Relaxed structures: P6/mmm ZrB2(10-11) on Pmmn CuTe(001)

8 cells of ZrB2(10-11) on 9 of CuTe(001), with [2-1-1-3] along [100]; the film is strained by +2.8% and −1.8% in the plane and +0.0% along its normal. The learned potential PET-MAD placed the film on the substrate, for up to three pairs of terminations. DFT then relaxed up to 6 Å on each side of the interface, with the rest of the substrate held and the rest of the film rigid, and the same atoms of each slab alone.

The interface (96 B, 36 Cu, 36 Te and 48 Zr atoms), relaxed in r2SCAN+rVV10:
216
Lattice="9.5846 0 0 0 11.9533 0 0 0 38.4" pbc="T T F"
Te 1.595 3.971 6.976
Te 4.79 3.971 6.976
Te 7.985 3.971 6.976
Te 1.595 7.956 6.976
Te 4.79 7.956 6.976
Te 7.985 7.956 6.976
Te 1.595 11.94 6.976
Te 4.79 11.94 6.976
Te 7.985 11.94 6.976
Cu 1.599 1.978 8.639
Cu 4.794 1.978 8.639
Cu 7.989 1.978 8.639
Cu 1.599 5.963 8.639
Cu 4.794 5.963 8.639
Cu 7.989 5.963 8.639
Cu 1.599 9.947 8.639
Cu 4.794 9.947 8.639
Cu 7.989 9.947 8.639
Cu 0.006 3.976 9.158
Cu 3.2 3.976 9.158
Cu 6.395 3.976 9.158
Cu 0.006 7.96 9.158
Cu 3.2 7.96 9.158
Cu 6.395 7.96 9.158
Cu 0.006 11.945 9.158
Cu 3.2 11.945 9.158
Cu 6.395 11.945 9.158
Te 3.192 1.985 10.811
Te 6.387 1.985 10.811
Te 9.582 1.985 10.811
Te 3.192 5.969 10.811
Te 6.387 5.969 10.811
Te 9.582 5.969 10.811
Te 3.192 9.953 10.811
Te 6.387 9.953 10.811
Te 9.582 9.953 10.811
Te 1.661 3.948 13.696
Te 1.631 8.011 13.687
Te 8.098 8.104 13.845
Te 1.476 11.94 13.848
Te 7.952 0.005 14.028
Te 4.781 3.934 14.01
Te 8.013 3.903 13.97
Te 4.722 8.04 13.958
Te 4.756 11.887 14.064
Cu 1.484 5.986 15.219
Cu 8.335 6.058 15.269
Cu 1.635 2.001 15.375
Cu 1.705 9.936 15.393
Cu 4.669 5.991 15.516
Cu 4.59 1.947 15.631
Cu 8.356 1.941 15.606
Cu 8.269 9.96 15.594
Cu 4.508 9.921 15.749
Cu 0.229 3.97 15.926
Cu 6.472 7.86 15.873
Cu 6.451 3.813 16.042
Cu 2.942 4.122 15.989
Cu 2.981 7.885 15.994
Cu 2.969 0.04 16.1
Cu 6.368 0.022 16.148
Cu 0.311 7.949 16.055
Cu 0.344 11.904 16.281
Te 6.508 5.887 17.515
Te 6.54 9.805 17.529
Te 9.549 5.831 17.627
Te 3.036 2.268 17.735
Te 0.189 9.81 17.831
Te 6.084 1.87 17.913
Te 3.281 6.307 17.944
Te 9.403 1.771 18.136
Te 3.397 10.368 18.16
B 5.72 1.212 20.192
B 3.269 7.176 20.199
B 4.515 10.162 20.249
B 9.239 10.191 20.208
B 0.897 1.199 20.273
B 2.035 4.202 20.326
B 6.842 4.201 20.33
B 8.024 7.204 20.32
Zr 3.211 0.392 20.416
Zr 4.42 3.363 20.442
Zr 5.657 6.325 20.388
Zr 8.002 0.376 20.495
Zr 9.22 3.416 20.514
Zr 0.828 6.311 20.451
Zr 1.987 9.317 20.474
Zr 6.84 9.328 20.454
B 4.405 8.481 20.798
B 9.156 8.475 20.849
B 0.79 11.488 20.814
B 5.609 11.485 20.791
B 1.974 2.533 20.865
B 6.798 2.549 20.887
B 3.166 5.474 20.892
B 7.963 5.517 20.872
B 3.06 2.13 22.274
B 7.848 2.136 22.292
B 4.266 5.111 22.273
B 9.051 5.13 22.302
B 0.659 8.099 22.281
B 5.46 8.095 22.252
B 1.855 11.094 22.252
B 6.653 11.093 22.268
Zr 4.216 10.258 22.643
Zr 0.618 1.292 22.673
Zr 5.417 1.292 22.659
Zr 1.818 4.279 22.715
Zr 6.611 4.282 22.711
Zr 3.027 7.261 22.663
Zr 7.819 7.27 22.709
Zr 9.02 10.254 22.673
B 2.997 0.455 22.978
B 7.788 0.454 22.995
B 4.197 3.441 22.993
B 8.988 3.447 23.016
B 0.6 6.434 23.008
B 5.395 6.429 22.986
B 1.796 9.418 22.983
B 6.584 9.42 22.989
B 4.04 0.067 24.451
B 8.832 0.069 24.46
B 0.441 3.058 24.472
B 5.234 3.055 24.461
B 1.647 6.054 24.466
B 6.428 6.052 24.468
B 2.843 9.036 24.45
B 7.632 9.041 24.463
Zr 2.813 2.211 24.815
Zr 7.602 2.216 24.828
Zr 4.011 5.213 24.825
Zr 8.808 5.211 24.835
Zr 0.422 8.204 24.824
Zr 5.203 8.2 24.816
Zr 1.613 11.186 24.816
Zr 6.402 11.187 24.813
B 0.381 1.385 25.184
B 5.174 1.385 25.184
B 1.579 4.373 25.184
B 6.372 4.373 25.184
B 2.777 7.362 25.184
B 7.57 7.362 25.184
B 3.975 10.35 25.184
B 8.768 10.35 25.184
B 1.42 1.005 26.625
B 6.212 1.005 26.625
B 2.618 3.993 26.625
B 7.41 3.993 26.625
B 3.816 6.981 26.625
B 8.608 6.981 26.625
B 0.222 9.97 26.625
B 5.014 9.97 26.625
Zr 3.777 0.17 26.981
Zr 8.569 0.17 26.981
Zr 0.183 3.158 26.981
Zr 4.975 3.158 26.981
Zr 1.381 6.146 26.981
Zr 6.173 6.146 26.981
Zr 2.579 9.135 26.981
Zr 7.371 9.135 26.981
B 2.551 2.32 27.338
B 7.344 2.32 27.338
B 3.75 5.308 27.338
B 8.542 5.308 27.338
B 0.155 8.296 27.338
B 4.948 8.296 27.338
B 1.353 11.284 27.338
B 6.146 11.284 27.338
B 3.593 1.939 28.801
B 8.385 1.939 28.801
B 4.791 4.928 28.801
B 9.583 4.928 28.801
B 1.196 7.916 28.801
B 5.989 7.916 28.801
B 2.395 10.904 28.801
B 7.187 10.904 28.801
Zr 1.168 1.099 29.114
Zr 5.96 1.099 29.114
Zr 2.366 4.088 29.114
Zr 7.159 4.088 29.114
Zr 3.564 7.076 29.114
Zr 8.357 7.076 29.114
Zr 4.762 10.064 29.114
Zr 9.555 10.064 29.114
B 3.534 0.263 29.509
B 8.326 0.263 29.509
B 4.732 3.251 29.509
B 9.524 3.251 29.509
B 1.138 6.239 29.509
B 5.93 6.239 29.509
B 2.336 9.227 29.509
B 7.128 9.227 29.509
B 1.013 2.865 31.05
B 5.805 2.865 31.05
B 2.211 5.853 31.05
B 7.003 5.853 31.05
B 3.409 8.841 31.05
B 8.201 8.841 31.05
B 4.607 11.83 31.05
B 9.399 11.83 31.05
Zr 3.364 2.026 31.285
Zr 8.156 2.026 31.285
Zr 4.562 5.014 31.285
Zr 9.354 5.014 31.285
Zr 0.968 8.003 31.285
Zr 5.76 8.003 31.285
Zr 2.166 10.991 31.285
Zr 6.958 10.991 31.285
B 0.987 1.166 31.537
B 5.779 1.166 31.537
B 2.185 4.155 31.537
B 6.977 4.155 31.537
B 3.383 7.143 31.537
B 8.175 7.143 31.537
B 4.581 10.131 31.537
B 9.373 10.131 31.537

The strained slab of P6/mmm ZrB2(10-11) alone (96 B and 48 Zr atoms), relaxed in r2SCAN+rVV10:
144
Lattice="9.5846 0 0 0 11.9533 0 0 0 25.6" pbc="T T F"
B 0.781 1.246 7.174
B 5.573 1.246 7.174
B 1.978 4.234 7.174
B 6.771 4.234 7.174
B 3.177 7.222 7.174
B 7.969 7.222 7.174
B 4.375 10.211 7.174
B 9.167 10.211 7.174
Zr 3.241 0.379 7.367
Zr 8.033 0.379 7.367
Zr 4.439 3.367 7.367
Zr 9.231 3.367 7.367
Zr 0.844 6.355 7.367
Zr 5.637 6.355 7.367
Zr 2.042 9.344 7.367
Zr 6.835 9.344 7.367
B 1.961 2.532 7.696
B 6.754 2.531 7.696
B 3.159 5.52 7.696
B 7.952 5.52 7.696
B 4.357 8.508 7.696
B 9.15 8.508 7.696
B 0.763 11.496 7.696
B 5.556 11.497 7.696
B 3.062 2.137 9.159
B 7.854 2.137 9.159
B 4.26 5.125 9.159
B 9.052 5.125 9.159
B 0.666 8.113 9.159
B 5.458 8.113 9.159
B 1.864 11.102 9.159
B 6.656 11.101 9.159
Zr 0.631 1.296 9.585
Zr 5.423 1.296 9.585
Zr 1.829 4.284 9.585
Zr 6.622 4.284 9.585
Zr 3.027 7.273 9.585
Zr 7.82 7.273 9.585
Zr 4.225 10.261 9.585
Zr 9.018 10.261 9.585
B 3.004 0.46 9.883
B 7.797 0.46 9.883
B 4.202 3.448 9.883
B 8.995 3.448 9.883
B 0.608 6.436 9.883
B 5.401 6.436 9.883
B 1.806 9.425 9.883
B 6.599 9.425 9.883
B 4.046 0.077 11.359
B 8.839 0.077 11.359
B 0.452 3.065 11.359
B 5.245 3.065 11.359
B 1.65 6.054 11.359
B 6.443 6.054 11.359
B 2.848 9.042 11.359
B 7.641 9.042 11.359
Zr 2.823 2.225 11.718
Zr 7.615 2.225 11.718
Zr 4.021 5.213 11.718
Zr 8.813 5.213 11.718
Zr 0.426 8.202 11.718
Zr 5.219 8.202 11.718
Zr 1.625 11.19 11.718
Zr 6.417 11.19 11.718
B 0.39 1.39 12.082
B 5.183 1.39 12.082
B 1.588 4.379 12.082
B 6.381 4.379 12.082
B 2.786 7.367 12.082
B 7.579 7.367 12.082
B 3.985 10.355 12.082
B 8.777 10.355 12.082
B 1.429 1.01 13.522
B 6.221 1.01 13.522
B 2.627 3.998 13.522
B 7.419 3.998 13.522
B 3.825 6.987 13.522
B 8.617 6.987 13.522
B 0.231 9.975 13.522
B 5.023 9.975 13.522
Zr 3.786 0.175 13.878
Zr 8.578 0.175 13.878
Zr 0.192 3.163 13.878
Zr 4.984 3.163 13.878
Zr 1.39 6.152 13.878
Zr 6.182 6.152 13.878
Zr 2.588 9.14 13.878
Zr 7.38 9.14 13.878
B 2.56 2.325 14.235
B 7.353 2.325 14.235
B 3.759 5.313 14.235
B 8.551 5.313 14.235
B 0.164 8.301 14.235
B 4.957 8.301 14.235
B 1.362 11.29 14.235
B 6.155 11.29 14.235
B 3.602 1.944 15.698
B 8.394 1.944 15.698
B 0.007 4.933 15.698
B 4.8 4.933 15.698
B 1.206 7.921 15.698
B 5.998 7.921 15.698
B 2.404 10.909 15.698
B 7.196 10.909 15.698
Zr 1.177 1.105 16.011
Zr 5.97 1.105 16.011
Zr 2.375 4.093 16.011
Zr 7.168 4.093 16.011
Zr 3.573 7.081 16.011
Zr 8.366 7.081 16.011
Zr 4.771 10.07 16.011
Zr 9.564 10.07 16.011
B 3.543 0.268 16.406
B 8.335 0.268 16.406
B 4.741 3.256 16.406
B 9.533 3.256 16.406
B 1.147 6.244 16.406
B 5.939 6.244 16.406
B 2.345 9.233 16.406
B 7.137 9.233 16.406
B 1.022 2.87 17.947
B 5.814 2.87 17.947
B 2.22 5.858 17.947
B 7.012 5.858 17.947
B 3.418 8.847 17.947
B 8.21 8.847 17.947
B 4.616 11.835 17.947
B 9.408 11.835 17.947
Zr 3.373 2.031 18.182
Zr 8.165 2.031 18.182
Zr 4.571 5.02 18.182
Zr 9.363 5.02 18.182
Zr 0.977 8.008 18.182
Zr 5.769 8.008 18.182
Zr 2.175 10.996 18.182
Zr 6.967 10.996 18.182
B 0.996 1.172 18.434
B 5.788 1.172 18.434
B 2.194 4.16 18.434
B 6.986 4.16 18.434
B 3.392 7.148 18.434
B 8.184 7.148 18.434
B 4.59 10.137 18.434
B 9.382 10.137 18.434
